Relaxed structures: Fm-3m Ir(100) on Pbam PbZrO3(001)

10 cells of Ir(100) on 1 of PbZrO3(001), with [01-3] along [100]; the film is strained by −2.6% and −3.0% in the plane and +2.1% along its normal. The learned potential PET-MAD placed the film on the substrate, for up to three pairs of terminations. DFT then relaxed up to 6 Å on each side of the interface, with the rest of the substrate held and the rest of the film rigid, and the same atoms of each slab alone.

The interface (Ir70O72Pb24Zr24), relaxed in r2SCAN+rVV10:
190
Lattice="5.8805 0 0 0 11.8044 0 0 0 50.4" pbc="T T F"
Pb 0.816 1.592 6.749
Pb 3.759 4.315 6.748
Pb 1.85 7.668 7.091
O 4.185 7.847 7.053
O 1.24 9.854 7.052
Pb 4.792 10.034 7.085
O 4.606 2.264 7.215
O 1.671 3.641 7.214
O 0.28 0.316 8.642
O 3.228 5.578 8.647
O 0.258 6.092 8.884
O 3.192 11.617 8.88
Zr 4.489 7.271 9.018
Zr 1.544 10.436 9.017
Zr 4.364 1.495 9.152
Zr 1.427 4.406 9.152
O 2.529 8.52 9.158
O 5.467 9.186 9.157
O 2.973 2.888 9.659
O 0.034 3.013 9.656
Pb 1.242 1.543 11.139
Pb 4.179 4.365 11.14
O 4.12 7.146 11.082
Pb 1.685 7.46 11.15
O 1.182 10.557 11.081
O 4.71 1.018 11.161
O 1.774 4.884 11.162
Pb 4.629 10.252 11.152
O 0.182 2.816 12.923
O 3.122 3.086 12.923
O 2.759 8.718 12.923
O 5.699 8.989 12.923
Zr 4.36 1.469 13.188
Zr 1.42 4.433 13.188
Zr 4.46 7.371 13.188
Zr 1.52 10.335 13.188
O 2.94 0 13.369
O 0 5.902 13.369
O 0 0 13.576
O 2.94 5.902 13.576
Pb 1.189 1.45 15.234
O 4.562 1.858 15.234
O 1.622 4.045 15.234
Pb 4.129 4.452 15.234
Pb 1.752 7.352 15.234
O 4.259 7.76 15.234
O 1.319 9.947 15.234
Pb 4.692 10.354 15.234
O 0 0 16.892
O 2.94 5.902 16.892
O 2.94 0 17.099
O 0 5.902 17.099
Zr 4.36 1.469 17.279
Zr 1.42 4.433 17.279
Zr 4.46 7.371 17.279
Zr 1.52 10.335 17.279
O 0.182 2.816 17.544
O 3.122 3.086 17.544
O 2.759 8.718 17.544
O 5.699 8.989 17.544
O 4.705 1.11 19.33
Pb 1.231 1.52 19.33
Pb 4.172 4.382 19.33
O 1.764 4.792 19.33
O 4.116 7.013 19.33
Pb 1.709 7.422 19.33
Pb 4.649 10.284 19.33
O 1.176 10.694 19.33
O 0.182 2.816 21.116
O 3.122 3.086 21.116
O 2.759 8.718 21.116
O 5.699 8.989 21.116
Zr 4.36 1.469 21.381
Zr 1.42 4.433 21.381
Zr 4.46 7.371 21.381
Zr 1.52 10.335 21.381
O 2.94 0 21.562
O 0 5.902 21.562
O 0 0 21.769
O 2.94 5.902 21.769
Pb 1.189 1.45 23.427
O 4.562 1.858 23.427
O 1.622 4.045 23.427
Pb 4.129 4.452 23.427
Pb 1.752 7.352 23.427
O 4.259 7.76 23.427
O 1.319 9.947 23.427
Pb 4.692 10.354 23.427
O 0 0 25.085
O 2.94 5.902 25.085
O 2.934 0.012 25.22
O 5.875 5.894 25.225
Zr 4.376 1.456 25.476
Zr 1.421 4.442 25.462
Zr 4.474 7.367 25.475
Zr 1.527 10.341 25.464
O 0.14 2.844 25.767
O 3.073 3.053 25.767
O 2.837 8.776 25.762
O 5.775 8.939 25.757
O 4.5 1.058 27.539
Pb 1.447 1.561 27.482
Pb 4.298 4.339 27.501
O 1.638 4.865 27.52
O 4.216 6.953 27.537
Pb 1.673 7.449 27.518
Pb 4.565 10.24 27.53
O 1.282 10.803 27.518
O 0.03 8.756 29.036
O 2.959 8.938 29.029
O 0.122 2.807 29.065
O 3.04 3.058 29.07
Zr 4.409 1.494 29.527
Zr 1.428 4.359 29.48
Zr 4.417 7.398 29.541
Zr 1.455 10.264 29.479
O 2.662 0.254 29.831
O 5.53 5.591 29.83
O 2.655 6.171 29.864
O 5.519 11.482 29.87
Ir 2.793 0.557 31.887
Ir 5.25 5.303 31.894
Ir 2.796 6.463 31.899
Ir 5.244 11.202 31.905
Ir 0.475 1.803 32.077
Ir 4.01 2.942 32.07
Ir 0.475 7.707 32.083
Ir 4.01 8.842 32.073
Ir 1.684 4.1 32.162
Ir 1.678 10 32.163
Ir 1.07 0.006 33.936
Ir 4.597 1.165 33.905
Ir 5.763 3.547 33.94
Ir 3.452 4.755 33.93
Ir 1.07 5.909 33.936
Ir 4.597 7.067 33.908
Ir 5.761 9.449 33.944
Ir 3.45 10.658 33.929
Ir 2.266 2.327 33.953
Ir 2.266 8.23 33.956
Ir 2.841 0.585 35.907
Ir 0.486 1.771 35.907
Ir 4.016 2.947 35.896
Ir 1.667 4.131 35.897
Ir 5.197 5.311 35.905
Ir 2.841 6.486 35.908
Ir 0.486 7.673 35.909
Ir 4.015 8.85 35.898
Ir 1.666 10.034 35.9
Ir 5.196 11.215 35.905
Ir 4.606 1.179 37.867
Ir 2.253 2.359 37.867
Ir 5.782 3.539 37.867
Ir 3.429 4.72 37.867
Ir 1.077 5.9 37.867
Ir 4.606 7.081 37.867
Ir 2.253 8.261 37.867
Ir 5.782 9.442 37.867
Ir 3.429 10.622 37.867
Ir 1.077 11.802 37.867
Ir 2.841 0.587 39.833
Ir 0.489 1.767 39.833
Ir 4.018 2.947 39.833
Ir 1.665 4.128 39.833
Ir 5.194 5.308 39.833
Ir 2.841 6.489 39.833
Ir 0.489 7.669 39.833
Ir 4.018 8.85 39.833
Ir 1.665 10.03 39.833
Ir 5.194 11.21 39.833
Ir 4.607 1.176 41.79
Ir 2.254 2.356 41.79
Ir 5.783 3.537 41.79
Ir 3.43 4.717 41.79
Ir 1.078 5.897 41.79
Ir 4.607 7.078 41.79
Ir 2.254 8.258 41.79
Ir 5.783 9.439 41.79
Ir 3.43 10.619 41.79
Ir 1.078 11.8 41.79
Ir 2.845 0.584 43.674
Ir 0.492 1.765 43.674
Ir 4.021 2.945 43.674
Ir 1.668 4.126 43.674
Ir 5.197 5.306 43.674
Ir 2.845 6.487 43.674
Ir 0.492 7.667 43.674
Ir 4.021 8.847 43.674
Ir 1.668 10.028 43.674
Ir 5.197 11.208 43.674

The strained slab of Fm-3m Ir(100) alone (Ir70), relaxed in r2SCAN+rVV10:
70
Lattice="5.8805 0 0 0 11.8044 0 0 0 25.6" pbc="T T F"
Ir 2.869 0.611 6.993
Ir 0.517 1.792 6.993
Ir 4.045 2.972 6.993
Ir 1.692 4.153 6.993
Ir 5.22 5.333 6.993
Ir 2.868 6.513 6.994
Ir 0.516 7.694 6.993
Ir 4.045 8.875 6.994
Ir 1.692 10.055 6.994
Ir 5.22 11.236 6.994
Ir 1.102 0.022 8.877
Ir 4.631 1.203 8.877
Ir 2.278 2.383 8.876
Ir 5.806 3.564 8.877
Ir 3.454 4.744 8.877
Ir 1.102 5.924 8.877
Ir 4.63 7.105 8.877
Ir 2.278 8.286 8.876
Ir 5.807 9.466 8.877
Ir 3.454 10.646 8.877
Ir 2.865 0.614 10.835
Ir 0.513 1.794 10.836
Ir 4.042 2.974 10.835
Ir 1.689 4.155 10.835
Ir 5.217 5.335 10.835
Ir 2.865 6.516 10.835
Ir 0.513 7.696 10.835
Ir 4.041 8.877 10.835
Ir 1.689 10.057 10.835
Ir 5.217 11.238 10.835
Ir 1.101 0.025 12.8
Ir 4.629 1.206 12.8
Ir 2.277 2.386 12.8
Ir 5.806 3.567 12.8
Ir 3.453 4.747 12.8
Ir 1.101 5.928 12.8
Ir 4.629 7.108 12.8
Ir 2.277 8.289 12.8
Ir 5.806 9.469 12.8
Ir 3.453 10.649 12.8
Ir 2.865 0.614 14.766
Ir 0.513 1.794 14.766
Ir 4.041 2.975 14.766
Ir 1.689 4.155 14.766
Ir 5.217 5.336 14.766
Ir 2.865 6.516 14.766
Ir 0.513 7.697 14.766
Ir 4.041 8.877 14.766
Ir 1.689 10.057 14.766
Ir 5.217 11.238 14.766
Ir 1.102 0.023 16.723
Ir 4.63 1.203 16.723
Ir 2.278 2.384 16.723
Ir 5.806 3.564 16.723
Ir 3.454 4.744 16.723
Ir 1.102 5.925 16.723
Ir 4.63 7.105 16.723
Ir 2.278 8.286 16.723
Ir 5.806 9.466 16.723
Ir 3.454 10.646 16.723
Ir 2.868 0.612 18.607
Ir 0.516 1.792 18.607
Ir 4.044 2.973 18.607
Ir 1.692 4.153 18.607
Ir 5.221 5.333 18.607
Ir 2.868 6.514 18.607
Ir 0.516 7.694 18.607
Ir 4.044 8.875 18.607
Ir 1.692 10.055 18.607
Ir 5.221 11.236 18.607

The interface (Ir70O72Pb24Zr24), relaxed in r2SCAN+rVV10:
190
Lattice="5.8805 0 0 0 11.8044 0 0 0 50.4" pbc="T T F"
Pb 1.123 1.361 6.856
Pb 4.069 4.543 6.864
Pb 1.805 7.257 6.872
Pb 4.75 10.448 6.871
O 4.814 0.945 6.995
O 1.878 4.953 6.996
O 3.997 6.843 6.997
O 1.06 10.867 6.996
O 0.334 2.697 8.676
O 3.272 3.201 8.675
O 2.614 8.608 8.676
O 5.556 9.095 8.671
Zr 4.384 1.483 8.961
Zr 1.443 4.419 8.962
O 5.875 5.896 9.029
Zr 4.435 7.383 8.961
Zr 1.496 10.324 8.961
O 2.944 11.802 9.032
O 2.935 5.903 9.5
O 5.878 11.8 9.501
Pb 1.174 1.439 11.036
O 4.551 1.85 11.024
O 1.608 4.05 11.024
Pb 4.113 4.468 11.037
Pb 1.763 7.347 11.038
O 4.275 7.749 11.024
O 1.337 9.956 11.024
Pb 4.701 10.369 11.039
O 0 0 12.688
O 2.94 5.902 12.688
O 2.94 0 12.895
O 0 5.902 12.895
Zr 4.36 1.469 13.076
Zr 1.42 4.433 13.076
Zr 4.46 7.371 13.076
Zr 1.52 10.335 13.076
O 0.182 2.816 13.341
O 3.122 3.086 13.341
O 2.759 8.718 13.341
O 5.699 8.989 13.341
O 4.705 1.11 15.127
Pb 1.231 1.52 15.127
Pb 4.172 4.382 15.127
O 1.764 4.792 15.127
O 4.116 7.013 15.127
Pb 1.709 7.422 15.127
Pb 4.649 10.284 15.127
O 1.176 10.694 15.127
O 0.182 2.816 16.913
O 3.122 3.086 16.913
O 2.759 8.718 16.913
O 5.699 8.989 16.913
Zr 4.36 1.469 17.178
Zr 1.42 4.433 17.178
Zr 4.46 7.371 17.178
Zr 1.52 10.335 17.178
O 2.94 0 17.359
O 0 5.902 17.359
O 0 0 17.566
O 2.94 5.902 17.566
Pb 1.189 1.45 19.223
O 4.562 1.858 19.223
O 1.622 4.045 19.223
Pb 4.129 4.452 19.223
Pb 1.752 7.352 19.223
O 4.259 7.76 19.223
O 1.319 9.947 19.223
Pb 4.692 10.354 19.223
O 0 0 20.881
O 2.94 5.902 20.881
O 2.94 0 21.088
O 0 5.902 21.088
Zr 4.36 1.469 21.269
Zr 1.42 4.433 21.269
Zr 4.46 7.371 21.269
Zr 1.52 10.335 21.269
O 0.182 2.816 21.534
O 3.122 3.086 21.534
O 2.759 8.718 21.534
O 5.699 8.989 21.534
O 4.705 1.11 23.32
Pb 1.231 1.52 23.32
Pb 4.172 4.382 23.32
O 1.764 4.792 23.32
O 4.116 7.013 23.32
Pb 1.709 7.422 23.32
Pb 4.649 10.284 23.32
O 1.176 10.694 23.32
O 0.14 2.869 25.05
O 3.08 3.042 25.07
O 2.785 8.742 25.065
O 5.723 8.973 25.076
Zr 4.399 1.484 25.365
Zr 1.475 4.416 25.379
Zr 4.441 7.385 25.361
Zr 1.512 10.323 25.372
O 0.018 5.92 25.602
O 2.969 11.788 25.591
O 0.035 0.034 25.759
O 2.964 5.888 25.76
Pb 1.399 1.374 27.399
O 4.474 1.945 27.415
O 1.421 3.997 27.436
Pb 4.463 4.523 27.387
Pb 1.622 7.285 27.417
O 4.309 7.841 27.413
O 1.359 9.908 27.432
Pb 4.606 10.395 27.403
O 3.021 5.779 28.944
O 0.061 6.001 28.918
O 3.016 11.68 28.926
O 0.065 0.1 28.951
Zr 4.349 1.406 29.366
Zr 1.457 4.444 29.423
Zr 4.419 7.309 29.375
Zr 1.5 10.346 29.432
O 2.578 2.637 29.745
O 2.582 8.524 29.737
O 5.599 9.121 29.731
O 5.59 3.217 29.75
Ir 2.303 2.351 31.794
Ir 5.731 3.51 31.789
Ir 2.304 8.252 31.788
Ir 5.732 9.414 31.782
Ir 3.41 4.756 31.974
Ir 1.066 5.893 31.965
Ir 3.413 10.656 31.973
Ir 1.067 11.794 31.963
Ir 4.619 1.148 32.054
Ir 4.616 7.049 32.057
Ir 2.819 0.596 33.834
Ir 0.508 1.804 33.822
Ir 4.006 2.957 33.829
Ir 1.653 4.116 33.8
Ir 5.203 5.278 33.848
Ir 2.817 6.498 33.836
Ir 0.507 7.707 33.821
Ir 4.007 8.86 33.828
Ir 1.653 10.018 33.797
Ir 5.204 11.181 33.847
Ir 4.603 1.18 35.791
Ir 2.253 2.361 35.798
Ir 5.778 3.535 35.8
Ir 3.422 4.722 35.801
Ir 1.071 5.899 35.79
Ir 4.603 7.082 35.791
Ir 2.253 8.263 35.797
Ir 5.778 9.438 35.799
Ir 3.423 10.624 35.8
Ir 1.072 11.801 35.789
Ir 2.838 0.588 37.759
Ir 0.486 1.768 37.759
Ir 4.014 2.949 37.759
Ir 1.662 4.129 37.759
Ir 5.19 5.31 37.759
Ir 2.838 6.49 37.759
Ir 0.486 7.671 37.759
Ir 4.014 8.851 37.759
Ir 1.662 10.031 37.759
Ir 5.19 11.212 37.759
Ir 4.602 1.176 39.725
Ir 2.25 2.357 39.725
Ir 5.778 3.537 39.725
Ir 3.426 4.718 39.725
Ir 1.074 5.898 39.725
Ir 4.602 7.079 39.725
Ir 2.25 8.259 39.725
Ir 5.778 9.44 39.725
Ir 3.426 10.62 39.725
Ir 1.074 11.8 39.725
Ir 2.839 0.585 41.682
Ir 0.487 1.766 41.682
Ir 4.015 2.946 41.682
Ir 1.663 4.126 41.682
Ir 5.191 5.307 41.682
Ir 2.839 6.487 41.682
Ir 0.487 7.668 41.682
Ir 4.015 8.848 41.682
Ir 1.663 10.029 41.682
Ir 5.191 11.209 41.682
Ir 4.605 1.174 43.566
Ir 2.253 2.355 43.566
Ir 5.781 3.535 43.566
Ir 3.429 4.715 43.566
Ir 1.077 5.896 43.566
Ir 4.605 7.076 43.566
Ir 2.253 8.257 43.566
Ir 5.781 9.437 43.566
Ir 3.429 10.618 43.566
Ir 1.077 11.798 43.566

The interface (Ir70O72Pb24Zr24), relaxed in r2SCAN+rVV10:
190
Lattice="5.8805 0 0 0 11.8044 0 0 0 50.4" pbc="T T F"
O 0.055 2.835 6.906
O 2.994 3.064 6.908
O 2.888 8.742 6.904
O 5.832 8.959 6.894
O 2.938 0.002 7.181
Zr 4.312 1.585 7.208
Zr 1.372 4.317 7.21
O 5.872 5.895 7.186
Zr 4.505 7.492 7.208
Zr 1.564 10.216 7.211
O 2.937 5.903 7.491
O 0.001 11.802 7.491
Pb 1.255 1.322 9.006
Pb 4.201 4.589 9.003
Pb 1.68 7.224 9.015
Pb 4.617 10.495 9.022
O 4.401 1.775 9.148
O 1.453 4.12 9.149
O 4.426 7.681 9.148
O 1.484 10.019 9.15
O 0.002 0 10.745
O 2.937 5.905 10.742
O 5.878 5.901 11.084
O 2.945 11.802 11.081
Zr 4.368 1.481 11.224
Zr 1.427 4.426 11.223
Zr 4.452 7.381 11.223
Zr 1.513 10.328 11.224
O 0.182 2.816 11.481
O 3.122 3.086 11.481
O 2.759 8.718 11.481
O 5.699 8.989 11.481
O 4.705 1.11 13.267
Pb 1.231 1.52 13.267
Pb 4.172 4.382 13.267
O 1.764 4.792 13.267
O 4.116 7.013 13.267
Pb 1.709 7.422 13.267
Pb 4.649 10.284 13.267
O 1.176 10.694 13.267
O 0.182 2.816 15.053
O 3.122 3.086 15.053
O 2.759 8.718 15.053
O 5.699 8.989 15.053
Zr 4.36 1.469 15.318
Zr 1.42 4.433 15.318
Zr 4.46 7.371 15.318
Zr 1.52 10.335 15.318
O 2.94 0 15.498
O 0 5.902 15.498
O 0 0 15.705
O 2.94 5.902 15.705
Pb 1.189 1.45 17.363
O 4.562 1.858 17.363
O 1.622 4.045 17.363
Pb 4.129 4.452 17.363
Pb 1.752 7.352 17.363
O 4.259 7.76 17.363
O 1.319 9.947 17.363
Pb 4.692 10.354 17.363
O 0 0 19.021
O 2.94 5.902 19.021
O 2.94 0 19.228
O 0 5.902 19.228
Zr 4.36 1.469 19.408
Zr 1.42 4.433 19.408
Zr 4.46 7.371 19.408
Zr 1.52 10.335 19.408
O 0.182 2.816 19.674
O 3.122 3.086 19.674
O 2.759 8.718 19.674
O 5.699 8.989 19.674
O 4.705 1.11 21.46
Pb 1.231 1.52 21.46
Pb 4.172 4.382 21.46
O 1.764 4.792 21.46
O 4.116 7.013 21.46
Pb 1.709 7.422 21.46
Pb 4.649 10.284 21.46
O 1.176 10.694 21.46
O 0.182 2.816 23.246
O 3.122 3.086 23.246
O 2.759 8.718 23.246
O 5.699 8.989 23.246
Zr 4.36 1.469 23.511
Zr 1.42 4.433 23.511
Zr 4.46 7.371 23.511
Zr 1.52 10.335 23.511
O 2.94 0 23.691
O 0 5.902 23.691
O 0 0 23.898
O 2.94 5.902 23.898
Pb 1.206 1.446 25.534
Pb 4.188 4.464 25.523
Pb 1.697 7.345 25.526
Pb 4.677 10.355 25.539
O 4.522 1.852 25.555
O 1.6 4.058 25.551
O 4.28 7.745 25.551
O 1.361 9.954 25.555
O 0.003 0.002 27.151
O 0.001 5.902 27.152
O 2.942 5.901 27.246
O 2.944 11.802 27.318
Zr 4.345 1.464 27.59
Zr 1.443 4.462 27.587
Zr 4.439 7.343 27.589
Zr 1.538 10.341 27.592
O 0.056 2.903 27.806
O 5.822 8.905 27.799
O 2.988 2.998 27.871
O 2.892 8.803 27.868
Pb 1.287 1.495 29.45
Pb 4.595 10.311 29.448
Pb 4.551 4.391 29.451
Pb 1.328 7.412 29.455
O 4.697 0.932 29.654
O 1.257 4.984 29.66
O 4.629 6.821 29.66
O 1.19 10.868 29.654
Ir 4.676 0.661 31.747
Ir 1.221 5.241 31.739
Ir 4.671 6.562 31.74
Ir 1.216 11.142 31.747
Ir 2.363 1.791 31.959
Ir 0.005 2.952 31.953
Ir 3.53 4.109 31.967
Ir 2.362 7.694 31.967
Ir 0.006 8.851 31.953
Ir 3.529 10.012 31.959
Ir 2.946 -0.001 33.786
Ir 0.583 1.152 33.763
Ir 4.129 2.346 33.818
Ir 1.762 3.554 33.817
Ir 5.311 4.749 33.763
Ir 2.946 5.901 33.789
Ir 0.581 7.053 33.763
Ir 4.13 8.249 33.817
Ir 1.763 9.457 33.818
Ir 5.309 10.65 33.763
Ir 4.711 0.585 35.759
Ir 2.353 1.767 35.756
Ir 0.005 2.95 35.751
Ir 3.539 4.132 35.757
Ir 1.182 5.316 35.759
Ir 4.71 6.487 35.76
Ir 2.353 7.67 35.757
Ir 0.006 8.852 35.751
Ir 3.539 10.036 35.756
Ir 1.181 11.218 35.759
Ir 2.946 -0.001 37.721
Ir 0.594 1.18 37.721
Ir 4.122 2.36 37.721
Ir 1.77 3.541 37.721
Ir 5.298 4.721 37.721
Ir 2.946 5.902 37.721
Ir 0.594 7.082 37.721
Ir 4.122 8.262 37.721
Ir 1.77 9.443 37.721
Ir 5.298 10.623 37.721
Ir 4.71 0.588 39.687
Ir 2.358 1.768 39.687
Ir 0.006 2.949 39.687
Ir 3.534 4.129 39.687
Ir 1.182 5.31 39.687
Ir 4.71 6.49 39.687
Ir 2.358 7.67 39.687
Ir 0.006 8.851 39.687
Ir 3.534 10.031 39.687
Ir 1.182 11.212 39.687
Ir 0.595 1.177 41.645
Ir 4.123 2.357 41.645
Ir 1.771 3.538 41.645
Ir 5.3 4.718 41.645
Ir 2.947 5.899 41.645
Ir 0.595 7.079 41.645
Ir 4.123 8.26 41.645
Ir 1.771 9.44 41.645
Ir 5.3 10.62 41.645
Ir 2.947 11.801 41.645
Ir 4.713 0.586 43.529
Ir 2.361 1.766 43.529
Ir 0.009 2.946 43.529
Ir 3.537 4.127 43.529
Ir 1.185 5.307 43.529
Ir 4.713 6.488 43.529
Ir 2.361 7.668 43.529
Ir 0.009 8.849 43.529
Ir 3.537 10.029 43.529
Ir 1.185 11.21 43.529
